Relaxed structures from a DFT study of an O vacancy near the interface of SiO2 on Si(001) under 1.5% biaxial tension

They can include metastable forms and reference structures, such as a clean host or a free molecule. Learned potentials proposed many of the starting structures, and made any amorphous part.

A periodic cell (H6O68Si133, charge -2), relaxed in r2SCAN:
207
Lattice="11.0519 0 0 0 11.0519 0 0.5807 0.1501 29.684" pbc="T T T"
O 2.863 8.306 0.165
O 8.459 2.727 0.263
Si 1.705 7.204 0.62
Si 3.989 9.438 0.638
Si 1.316 1.276 0.726
Si 4.466 4.168 0.659
Si 9.3 9.233 0.728
Si 7.366 1.589 0.777
Si 7.592 7.491 0.769
Si 9.573 3.804 0.862
Si 2.88 5.496 1.853
Si 5.676 8.324 1.92
Si 5.767 2.801 2.046
Si 8.453 5.587 1.954
Si 0.098 8.318 1.953
Si 2.871 11.059 1.969
Si 8.432 10.996 2.067
Si 0.061 2.637 2.165
Si 4.305 6.863 3.246
Si 4.298 1.388 3.301
Si 1.522 4.132 3.296
Si 9.87 6.873 3.347
Si 1.478 9.689 3.332
Si 7.09 4.217 3.377
Si 6.958 9.7 3.374
Si 9.786 1.266 3.488
Si 2.908 2.762 4.644
Si 2.905 8.262 4.596
Si 8.413 8.273 4.635
Si 5.625 0.025 4.713
Si 8.426 2.764 4.705
Si 0.173 5.495 4.686
Si 5.65 5.538 4.683
Si 0.148 10.993 4.774
Si 1.533 1.378 6.03
Si 7.027 1.398 6.044
Si 4.279 4.139 6.015
Si 9.834 4.119 6.035
Si 1.549 6.894 6.002
Si 7.046 6.912 6.02
Si 4.249 9.649 6.004
Si 9.78 9.616 6.047
Si 8.431 5.506 7.345
Si 11.188 8.244 7.346
Si 0.149 2.74 7.382
Si 5.653 2.77 7.371
Si 2.909 5.518 7.365
Si 5.652 8.292 7.355
Si 2.888 11.031 7.361
Si 8.414 11.041 7.365
Si 4.271 1.376 8.691
Si 9.803 1.357 8.725
Si 1.534 4.123 8.715
Si 7.053 4.136 8.712
Si 4.288 6.903 8.719
Si 9.819 6.868 8.699
Si 1.497 9.642 8.696
Si 7.021 9.675 8.716
Si 11.195 5.487 10.046
Si 8.419 8.257 10.01
Si 5.632 11.075 10.047
Si 2.919 2.745 10.06
Si 8.418 2.743 10.068
Si 5.677 5.517 10.053
Si 2.887 8.288 10.052
Si 11.186 11.014 10.058
Si 1.539 1.346 11.389
Si 6.994 1.389 11.421
Si 4.311 4.132 11.412
Si 9.823 4.115 11.405
Si 1.532 6.857 11.388
Si 7.057 6.897 11.394
Si 9.775 9.62 11.372
Si 4.252 9.707 11.396
Si 11.224 2.72 12.706
Si 2.943 5.504 12.749
Si 8.457 5.52 12.748
Si 11.134 8.187 12.69
Si 5.666 8.329 12.666
Si 8.338 10.975 12.677
Si 5.661 2.798 12.841
Si 2.889 11.06 12.817
Si 9.749 1.309 13.91
Si 4.342 6.975 14.033
Si 1.445 9.553 14.002
Si 1.559 4.099 14.071
Si 7.014 9.608 14.113
Si 4.278 1.417 14.225
Si 7.095 4.207 14.183
Si 9.823 6.852 14.158
Si 11.038 10.906 15.239
Si 8.533 2.702 15.368
Si 2.874 8.267 15.363
Si 11.26 5.496 15.464
Si 5.847 5.834 15.468
Si 8.49 8.257 15.515
Si 5.694 11.041 15.477
Si 3.087 3.023 15.551
O 1.067 0.881 15.932
Si 10.296 3.673 16.615
Si 7.389 1.148 16.735
Si 4.277 4.687 16.664
Si 1.853 6.625 16.731
Si 4.106 9.747 16.688
Si 9.536 9.911 16.752
O 2.377 2.633 17.033
Si 7.027 7.218 17.046
Si 0.864 2.022 17.067
O 3.094 5.676 17.262
O 8.477 11.079 17.263
H 3.202 10.677 17.424
Si 10.43 7.441 17.666
O 5.069 3.999 17.915
O 6.829 2 18.019
H 9.862 4.012 17.985
O 1.009 7.237 17.997
O 10.118 9.062 18.045
Si 5.522 8.671 18.165
O 0.421 1.238 18.411
O 7.615 4.481 18.638
Si 6.383 3.424 18.651
O 9.634 6.448 18.747
Si 8.066 6.043 18.897
O 6.12 9.983 18.983
O 4.975 7.656 19.35
Si 11.185 1.353 20.005
O 5.924 3.173 20.169
O 9.576 1.269 20.296
O 0.725 2.806 20.409
O 7.796 6.293 20.497
Si 5.878 10.569 20.481
O 4.873 0.787 20.563
O 0.835 0.143 20.802
O 3.343 2.922 20.814
Si 4.829 2.344 21.013
Si 4.77 7.833 20.952
O 7.303 11.039 21.045
O 1.832 5.111 21.062
Si 11.325 9.637 21.166
Si 1.889 3.486 21.288
O 3.237 7.454 21.287
O 5.179 9.362 21.334
Si 8.861 0.263 21.368
O 9.675 9.936 21.439
O 5.685 6.83 21.831
Si 2.468 6.242 22.03
Si 7.151 6.168 21.971
O 5.323 2.542 22.549
O 7.07 4.617 22.469
O 8.863 1.029 22.8
O 1.552 3.071 22.814
O 0.826 9.454 22.76
O 3.575 5.394 22.872
O 1.41 6.858 23.076
O 7.935 7.007 23.122
Si 6.297 3.524 23.392
H 2.027 3.485 23.541
Si 0.728 8.183 23.725
O 10.26 7.771 24.053
Si 8.231 1.237 24.249
O 7.301 2.576 24.244
O 5.385 4.37 24.437
Si 4.011 5.21 24.398
Si 8.796 7.306 24.458
O 7.367 10.956 24.674
O 2.791 4.344 25.048
O 4.196 6.654 25.09
O 1.434 8.521 25.146
O 9.473 1.499 25.266
O 8.886 5.907 25.304
O 8.154 8.5 25.381
O 5.632 8.903 25.461
H 2.89 10.587 25.474
Si 7.063 9.679 25.642
O 0.827 2.735 25.874
Si 4.723 7.744 26.166
Si 2.255 9.461 26.168
Si 2.103 3.627 26.323
Si 10.383 2.265 26.353
O 9.6 3.654 26.724
Si 9.166 5.229 26.745
O 3.436 8.505 26.806
O 3.24 2.694 26.997
O 5.465 4.173 27.143
O 7.045 10.332 27.14
O 5.594 6.876 27.247
O 1.675 4.805 27.332
O 1.249 10.084 27.292
O 10.38 6.073 27.45
O 10.628 1.164 27.538
O 5.457 1.454 27.468
O 7.786 5.354 27.583
Si 4.682 2.858 27.71
Si 6.195 5.472 27.817
Si 6.26 0.231 28.195
Si 0.628 5.572 28.29
Si 11.281 10.899 28.256
O 10.153 9.873 28.835
O 1.451 6.778 28.992
H 7.88 7.396 29.02
O 5.212 10.34 29.002
O 7.338 0.946 29.161
O 4.483 3.177 29.288
O 11.122 4.489 29.342
H 2.439 2.324 29.384
O 5.905 5.392 29.417
O 0.996 0.318 29.596

A periodic cell (H6O68Si133, charge +2), relaxed in r2SCAN:
207
Lattice="11.0519 0 0 0 11.0519 0 0.5807 0.1501 29.684" pbc="T T T"
O 8.455 2.742 0.248
O 2.857 8.324 0.151
Si 4.476 4.182 0.638
Si 1.704 7.218 0.601
Si 3.987 9.453 0.616
Si 1.313 1.304 0.715
Si 7.58 7.501 0.747
Si 9.288 9.244 0.715
Si 7.365 1.602 0.758
Si 9.568 3.823 0.837
Si 2.882 5.512 1.834
Si 8.443 5.602 1.94
Si 0.092 8.329 1.937
Si 5.668 8.336 1.907
Si 2.868 0.024 1.951
Si 5.764 2.812 2.034
Si 8.426 11.011 2.057
Si 0.055 2.665 2.155
Si 4.296 6.878 3.232
Si 4.29 1.403 3.286
Si 1.515 4.159 3.283
Si 9.858 6.89 3.331
Si 1.471 9.705 3.311
Si 7.082 4.229 3.362
Si 6.947 9.715 3.36
Si 9.778 1.286 3.471
Si 2.897 2.778 4.634
Si 2.891 8.277 4.59
Si 8.399 8.288 4.629
Si 5.614 0.039 4.708
Si 8.416 2.776 4.702
Si 0.16 5.519 4.686
Si 5.64 5.55 4.673
Si 0.138 11.008 4.76
Si 1.519 1.393 6.015
Si 7.014 1.41 6.04
Si 9.819 4.134 6.03
Si 4.266 4.153 6.004
Si 1.535 6.918 6.005
Si 7.03 6.924 6.01
Si 9.766 9.636 6.035
Si 4.235 9.663 5.995
Si 8.409 5.52 7.345
Si 11.187 2.749 7.377
Si 5.633 2.784 7.37
Si 2.894 5.529 7.363
Si 5.634 8.301 7.35
Si 11.168 8.273 7.356
Si 2.871 11.049 7.356
Si 8.401 11.052 7.366
Si 4.252 1.386 8.688
Si 9.786 1.373 8.724
Si 1.519 4.128 8.708
Si 7.025 4.151 8.714
Si 4.267 6.916 8.716
Si 9.801 6.879 8.691
Si 1.476 9.681 8.706
Si 7.005 9.68 8.706
Si 11.176 5.491 10.032
Si 2.855 8.3 10.04
Si 8.398 8.258 10.006
Si 5.614 11.079 10.036
Si 2.9 2.756 10.07
Si 8.394 2.758 10.06
Si 5.647 5.53 10.07
Si 11.164 11.054 10.092
Si 1.537 1.386 11.442
Si 6.971 1.402 11.4
Si 4.284 4.127 11.432
Si 9.798 4.133 11.393
Si 1.503 6.862 11.37
Si 7.045 6.901 11.402
Si 9.753 9.622 11.362
Si 4.22 9.712 11.367
Si 5.614 8.326 12.64
Si 11.117 8.185 12.677
Si 8.324 10.995 12.651
Si 5.643 2.788 12.842
Si 11.177 2.784 12.763
Si 2.91 5.536 12.766
Si 8.417 5.48 12.759
Si 2.885 11.051 12.822
Si 9.737 1.298 13.912
Si 4.348 6.958 14.047
Si 1.448 9.521 13.982
Si 6.907 9.682 14.034
Si 1.551 4.161 14.136
Si 9.741 6.884 14.121
Si 4.261 1.413 14.218
Si 7.086 4.157 14.203
Si 11.036 10.86 15.183
Si 8.26 8.284 15.34
Si 8.506 2.632 15.4
Si 2.886 8.258 15.366
Si 5.857 5.79 15.468
Si 5.661 11.056 15.527
Si 3.07 3.004 15.569
Si 11.099 5.612 15.681
O 1.047 0.771 15.985
Si 9.503 9.762 16.568
Si 10.262 3.585 16.657
Si 4.343 4.591 16.66
Si 4.089 9.731 16.715
Si 7.438 1.038 16.803
Si 2.011 6.612 16.819
O 2.37 2.577 17.04
Si 7.008 7.194 17.043
Si 0.869 1.957 17.06
O 3.173 5.589 17.303
O 8.527 10.917 17.27
H 3.182 10.623 17.493
Si 10.663 7.132 17.73
O 10.187 8.695 17.674
O 5.132 3.82 17.858
O 6.957 1.88 18.13
H 9.873 3.831 18.064
O 1.186 7.124 18.172
Si 5.503 8.639 18.172
O 0.47 1.183 18.449
O 7.629 4.426 18.612
Si 6.435 3.324 18.662
O 9.688 6.266 18.683
Si 8.07 5.978 18.87
O 6.091 9.964 18.983
O 4.928 7.64 19.352
Si 11.192 1.464 19.982
O 5.96 3.151 20.183
O 9.614 1.253 20.311
O 0.736 2.875 20.403
O 7.85 6.279 20.462
Si 5.859 10.539 20.482
O 4.91 0.784 20.622
O 3.363 2.902 20.808
O 0.923 0.265 20.886
Si 4.772 7.811 20.96
O 7.342 10.939 20.999
Si 4.86 2.352 21.052
O 1.872 5.122 21.057
Si 1.939 3.508 21.3
O 3.228 7.474 21.33
O 5.178 9.341 21.345
Si 8.776 0.398 21.41
O 9.738 10.097 21.689
O 5.707 6.792 21.781
Si 11.3 10.223 21.783
Si 7.183 6.154 21.947
Si 2.52 6.215 22.058
O 7.113 4.612 22.461
O 5.338 2.581 22.581
O 8.774 1.188 22.788
O 1.566 3.039 22.796
O 1.054 9.326 22.752
O 3.618 5.372 22.877
O 1.413 6.788 23.095
O 7.967 7.036 23.061
Si 6.311 3.572 23.43
H 2.021 3.408 23.564
Si 0.766 8.055 23.827
O 10.246 7.876 23.939
Si 8.197 1.296 24.309
O 7.281 2.629 24.323
Si 4.018 5.228 24.431
Si 8.795 7.336 24.424
O 5.427 4.454 24.452
O 7.375 10.974 24.636
O 2.802 4.327 25.027
O 4.141 6.696 25.08
O 9.507 1.503 25.231
O 8.956 5.949 25.249
O 1.423 8.488 25.203
O 8.165 8.536 25.325
O 5.638 8.908 25.43
H 2.839 10.57 25.421
Si 7.057 9.699 25.627
O 0.839 2.735 25.849
Si 4.726 7.763 26.162
Si 2.259 9.477 26.212
Si 10.395 2.286 26.348
Si 2.11 3.627 26.324
O 9.602 3.676 26.669
Si 9.184 5.255 26.71
O 3.455 8.543 26.816
O 3.244 2.693 26.989
O 5.461 4.179 27.121
O 7.052 10.355 27.11
O 5.593 6.879 27.217
O 1.676 4.821 27.304
O 1.237 10.111 27.291
O 5.463 1.462 27.446
O 10.394 6.095 27.413
O 10.617 1.185 27.526
O 7.786 5.385 27.505
Si 4.688 2.862 27.702
Si 6.2 5.475 27.791
Si 6.262 0.243 28.182
Si 0.633 5.588 28.271
Si 11.263 10.926 28.265
O 10.139 9.892 28.824
O 1.455 6.794 28.968
H 7.871 7.408 28.997
O 5.218 10.34 28.977
O 7.344 0.953 29.144
O 4.491 3.184 29.277
O 11.109 4.504 29.31
H 2.433 2.349 29.37
O 5.929 5.394 29.392
O 0.981 0.346 29.596

A periodic cell (H6O68Si133, charge +2), relaxed in r2SCAN:
207
Lattice="11.0519 0 0 0 11.0519 0 0.5807 0.1501 29.684" pbc="T T T"
O 2.863 8.314 0.16
O 8.461 2.738 0.263
Si 4.484 4.17 0.625
Si 1.704 7.208 0.584
Si 3.993 9.443 0.609
Si 1.339 1.249 0.656
Si 7.369 1.595 0.744
Si 7.605 7.491 0.73
Si 9.319 9.243 0.686
Si 9.595 3.803 0.828
Si 2.89 5.498 1.844
Si 8.468 5.596 1.946
Si 5.694 8.322 1.906
Si 2.885 0.019 1.965
Si 5.779 2.814 2.049
Si 0.11 8.336 1.952
Si 0.082 2.61 2.132
Si 8.446 11.002 2.058
Si 4.309 6.876 3.225
Si 4.31 1.402 3.291
Si 1.523 4.133 3.267
Si 9.878 6.893 3.335
Si 1.49 9.709 3.317
Si 7.1 4.233 3.362
Si 6.968 9.709 3.357
Si 9.788 1.285 3.467
Si 2.92 8.28 4.612
Si 5.643 0.041 4.721
Si 2.918 2.78 4.654
Si 8.438 2.782 4.722
Si 0.188 5.509 4.688
Si 5.665 5.561 4.693
Si 8.427 8.292 4.656
Si 0.16 11.012 4.782
Si 1.532 1.409 6.032
Si 4.283 4.172 6.017
Si 9.839 4.153 6.038
Si 1.553 6.92 6.007
Si 7.045 6.944 6.029
Si 4.256 9.68 6.009
Si 7.033 1.423 6.051
Si 9.786 9.654 6.058
Si 0.156 2.774 7.411
Si 5.666 2.802 7.398
Si 2.923 5.55 7.398
Si 8.44 5.539 7.372
Si 0.155 8.279 7.382
Si 5.659 8.326 7.386
Si 2.898 11.065 7.384
Si 8.425 11.076 7.403
Si 4.263 1.429 8.707
Si 1.529 4.171 8.735
Si 7.049 4.19 8.733
Si 9.81 6.919 8.718
Si 4.285 6.954 8.749
Si 1.498 9.701 8.725
Si 7.016 9.723 8.738
Si 9.8 1.414 8.755
Si 8.419 8.306 10.049
Si 5.633 0.072 10.081
Si 2.925 2.799 10.097
Si 8.42 2.807 10.117
Si 11.198 5.539 10.081
Si 5.687 5.568 10.101
Si 2.889 8.341 10.099
Si 11.191 11.074 10.104
Si 1.533 1.427 11.429
Si 6.966 1.474 11.443
Si 4.299 4.202 11.446
Si 1.512 6.926 11.419
Si 7.053 6.966 11.445
Si 9.765 9.684 11.398
Si 4.237 9.783 11.432
Si 9.806 4.207 11.453
Si 11.13 8.262 12.737
Si 5.645 8.391 12.721
Si 8.332 11.058 12.693
Si 11.233 2.814 12.764
Si 2.942 5.59 12.792
Si 8.444 5.59 12.836
Si 2.888 0.087 12.863
Si 5.64 2.864 12.889
Si 9.717 1.418 13.913
Si 1.438 9.639 14.029
Si 1.563 4.216 14.131
Si 4.303 7.065 14.103
Si 6.966 9.736 14.123
Si 7.049 4.283 14.23
Si 9.804 6.961 14.227
Si 4.246 1.508 14.282
Si 11.02 10.999 15.226
Si 8.512 2.788 15.389
Si 2.834 8.363 15.448
Si 5.656 0.079 15.547
Si 11.261 5.558 15.522
Si 5.815 5.903 15.523
Si 8.364 8.391 15.491
Si 3.068 3.107 15.656
O 1.031 1 15.899
Si 10.255 3.763 16.655
Si 9.507 9.994 16.736
Si 7.376 1.243 16.756
Si 4.241 4.796 16.773
Si 4.099 9.816 16.768
Si 1.786 6.754 16.866
Si 0.803 2.095 17.08
O 2.322 2.697 17.106
Si 7.032 7.272 17.084
O 8.45 0.097 17.256
O 3.027 5.773 17.327
H 3.203 10.74 17.523
O 6.852 2.145 18.004
H 9.841 4.127 18.025
O 5.092 4.16 18.002
O 10.146 9.204 18.011
O 1.067 7.411 18.182
Si 5.496 8.662 18.226
O 11.324 1.254 18.346
Si 6.412 3.54 18.706
O 7.651 4.606 18.715
O 9.682 6.684 18.837
Si 10.745 7.954 18.897
Si 8.119 6.17 18.967
O 6.144 9.918 19.074
O 4.883 7.616 19.34
Si 11.099 1.125 19.946
O 5.947 3.169 20.186
O 9.507 1.068 20.312
O 0.668 10.738 20.396
O 4.857 0.758 20.541
O 7.814 6.431 20.544
O 0.755 2.431 20.561
Si 5.789 10.496 20.56
O 3.356 2.856 20.764
Si 11.017 9.327 20.864
Si 4.847 2.312 21.006
Si 4.654 7.746 20.954
O 1.724 4.875 21.165
O 7.188 10.945 21.216
O 3.143 7.236 21.252
O 4.979 9.303 21.329
O 9.472 9.681 21.277
Si 1.899 3.246 21.363
Si 8.771 11.142 21.396
O 5.637 6.806 21.82
Si 7.119 6.192 21.996
Si 2.463 6.004 22.072
O 0.743 8.868 22.201
O 7.078 4.62 22.414
O 5.341 2.508 22.534
O 9.002 0.75 22.847
O 3.645 5.199 22.835
O 1.7 2.782 22.893
O 1.459 6.603 23.194
O 7.878 7.025 23.159
Si 6.359 3.482 23.338
H 2.16 3.249 23.598
Si 0.723 8 23.565
O 10.264 7.712 24.014
O 7.426 2.517 24.08
Si 8.294 1.153 24.235
O 5.48 4.291 24.441
Si 4.091 5.108 24.377
Si 8.79 7.285 24.47
O 7.367 10.937 24.7
O 1.468 8.755 24.78
O 4.266 6.593 24.983
O 2.871 4.273 25.062
O 9.509 1.468 25.262
O 8.892 5.879 25.291
O 8.188 8.488 25.402
O 5.644 8.877 25.442
H 2.954 10.673 25.476
Si 7.07 9.648 25.649
O 0.828 2.75 25.873
Si 2.244 9.5 25.993
Si 4.699 7.707 26.077
Si 10.392 2.262 26.348
Si 2.116 3.617 26.327
O 3.346 8.441 26.616
O 9.582 3.634 26.734
Si 9.148 5.208 26.738
O 3.207 2.67 27.06
O 5.426 4.169 27.136
O 1.179 10.026 27.127
O 5.526 6.867 27.223
O 7.046 10.295 27.154
O 1.684 4.834 27.297
O 5.468 1.45 27.447
O 10.649 1.17 27.544
O 10.354 6.059 27.458
O 7.755 5.359 27.557
Si 4.677 2.841 27.705
Si 6.162 5.477 27.78
Si 6.262 0.225 28.168
Si 11.318 10.872 28.167
Si 0.628 5.574 28.257
O 10.191 9.874 28.815
O 1.435 6.786 28.983
H 7.888 7.387 28.987
O 5.201 10.354 28.992
O 7.334 0.937 29.158
O 4.525 3.142 29.302
O 11.155 4.485 29.332
H 2.461 2.364 29.384
O 5.895 5.407 29.396
O 1.127 0.253 29.478

A periodic cell (H6O68Si133, charge +1, net moment 1 μB), relaxed in r2SCAN:
207
Lattice="11.0519 0 0 0 11.0519 0 0.5807 0.1501 29.684" pbc="T T T"
O 2.872 8.307 0.148
O 8.467 2.727 0.249
Si 4.485 4.172 0.643
Si 1.717 7.204 0.608
Si 3.999 9.437 0.622
Si 1.326 1.283 0.713
Si 9.302 9.229 0.718
Si 7.375 1.589 0.763
Si 9.579 3.806 0.845
Si 7.595 7.486 0.751
Si 2.895 5.497 1.84
Si 8.459 5.587 1.945
Si 0.108 8.315 1.941
Si 5.684 8.32 1.91
Si 5.775 2.8 2.035
Si 2.88 11.06 1.955
Si 8.439 10.996 2.057
Si 0.071 2.645 2.154
Si 4.315 6.861 3.237
Si 4.306 1.386 3.289
Si 1.533 4.136 3.284
Si 9.877 6.872 3.336
Si 1.487 9.688 3.318
Si 7.098 4.212 3.366
Si 6.967 9.697 3.363
Si 9.796 1.267 3.473
Si 2.915 2.76 4.64
Si 2.911 8.26 4.593
Si 8.42 8.271 4.636
Si 8.435 2.758 4.703
Si 0.182 5.497 4.683
Si 5.658 5.533 4.679
Si 5.633 11.073 4.709
Si 0.156 10.991 4.766
Si 1.539 1.375 6.023
Si 7.035 1.392 6.041
Si 4.286 4.135 6.012
Si 9.842 4.116 6.03
Si 1.557 6.893 6.002
Si 7.051 6.907 6.017
Si 4.256 9.645 5.998
Si 9.789 9.617 6.045
Si 8.436 5.5 7.346
Si 0.155 2.733 7.382
Si 5.658 2.764 7.372
Si 2.916 5.512 7.369
Si 0.144 8.243 7.355
Si 5.656 8.286 7.356
Si 2.894 11.027 7.359
Si 8.42 11.037 7.371
Si 4.275 1.369 8.69
Si 9.81 1.353 8.73
Si 1.539 4.114 8.715
Si 7.059 4.131 8.712
Si 4.294 6.897 8.724
Si 9.823 6.861 8.698
Si 1.506 9.643 8.701
Si 7.025 9.666 8.716
Si 11.197 5.476 10.045
Si 8.42 8.245 10.01
Si 5.634 11.066 10.048
Si 2.923 2.735 10.062
Si 8.422 2.742 10.073
Si 5.686 5.508 10.06
Si 2.891 8.281 10.059
Si 11.19 11.008 10.066
Si 1.546 1.339 11.397
Si 6.995 1.386 11.416
Si 4.318 4.119 11.41
Si 9.825 4.115 11.416
Si 1.529 6.847 11.383
Si 7.07 6.885 11.406
Si 9.777 9.605 11.368
Si 4.255 9.7 11.4
Si 11.222 2.712 12.716
Si 2.948 5.499 12.739
Si 11.133 8.174 12.691
Si 5.664 8.311 12.672
Si 8.347 10.973 12.668
Si 5.662 2.783 12.841
Si 8.45 5.499 12.777
Si 2.892 11.049 12.822
Si 9.748 1.297 13.918
Si 4.338 6.957 14.037
Si 1.445 9.534 13.994
Si 1.58 4.085 14.062
Si 6.994 9.632 14.093
Si 4.282 1.403 14.224
Si 7.086 4.182 14.197
Si 9.818 6.848 14.172
Si 11.035 10.874 15.227
Si 8.516 2.672 15.382
Si 11.274 5.439 15.449
Si 2.862 8.246 15.36
Si 5.833 5.804 15.473
Si 8.408 8.279 15.475
Si 5.681 11.033 15.504
Si 3.101 3.004 15.558
O 1.07 0.821 15.955
Si 10.287 3.634 16.619
Si 4.273 4.664 16.681
Si 1.859 6.597 16.729
Si 4.079 9.729 16.688
Si 9.514 9.892 16.734
Si 7.383 1.123 16.761
Si 0.874 1.998 17.038
O 2.381 2.603 17.04
Si 6.991 7.207 17.043
O 3.077 5.646 17.285
O 8.477 11.05 17.299
H 3.185 10.649 17.451
Si 10.468 7.445 17.786
O 5.061 3.973 17.937
H 9.899 3.972 18.009
O 1.024 7.225 18.029
O 6.843 1.972 18.062
O 10.114 9.042 18.058
Si 5.48 8.647 18.162
O 0.454 1.204 18.419
O 7.614 4.464 18.644
Si 6.38 3.404 18.66
O 9.622 6.424 18.74
Si 8.027 6.032 18.886
O 6.076 9.966 18.988
O 4.919 7.649 19.36
Si 11.164 1.456 19.948
O 5.937 3.165 20.189
O 9.586 1.245 20.29
O 0.704 2.857 20.412
O 7.79 6.308 20.487
Si 5.825 10.546 20.474
O 4.874 0.79 20.606
O 0.891 0.239 20.836
O 3.335 2.901 20.81
Si 4.836 2.356 21.039
Si 4.745 7.823 20.961
O 7.298 10.965 21.016
O 1.843 5.113 21.058
Si 1.907 3.497 21.297
O 3.2 7.468 21.325
O 5.138 9.357 21.348
Si 8.754 0.386 21.388
O 9.698 10.066 21.635
Si 11.262 10.181 21.705
O 5.666 6.819 21.822
Si 7.14 6.168 21.964
Si 2.502 6.203 22.05
O 7.074 4.621 22.47
O 5.314 2.568 22.574
O 1.016 9.293 22.683
O 8.796 1.151 22.785
O 1.541 3.037 22.799
O 3.602 5.361 22.869
O 1.401 6.77 23.1
O 7.935 7.032 23.089
Si 6.289 3.556 23.42
H 2.003 3.411 23.559
Si 0.752 8.055 23.795
O 10.234 7.872 23.936
Si 8.199 1.282 24.293
O 7.276 2.611 24.293
Si 4.005 5.215 24.421
Si 8.788 7.33 24.432
O 5.401 4.42 24.457
O 7.376 10.962 24.635
O 2.783 4.326 25.024
O 4.145 6.682 25.07
O 9.497 1.503 25.232
O 1.424 8.524 25.153
O 8.967 5.943 25.256
O 8.168 8.528 25.344
O 5.639 8.899 25.433
H 2.86 10.583 25.428
Si 7.058 9.691 25.63
O 0.836 2.724 25.857
Si 4.722 7.751 26.154
Si 2.26 9.481 26.19
Si 2.108 3.619 26.324
Si 10.389 2.276 26.35
O 9.602 3.669 26.675
Si 9.188 5.249 26.716
O 3.442 8.528 26.795
O 3.25 2.69 26.981
O 5.47 4.169 27.121
O 7.053 10.351 27.11
O 5.584 6.869 27.215
O 1.679 4.811 27.307
O 1.231 10.103 27.27
O 10.399 6.085 27.424
O 10.61 1.171 27.525
O 5.463 1.452 27.45
O 7.787 5.385 27.503
Si 4.692 2.856 27.703
Si 6.201 5.469 27.792
Si 6.265 0.235 28.188
Si 0.639 5.575 28.281
Si 11.266 10.912 28.259
O 10.149 9.874 28.822
O 1.464 6.78 28.974
H 7.89 7.395 28.999
O 5.224 10.328 28.979
O 7.35 0.946 29.144
O 4.494 3.181 29.276
O 11.118 4.485 29.312
H 2.449 2.326 29.367
O 5.934 5.386 29.391
O 0.997 0.33 29.582
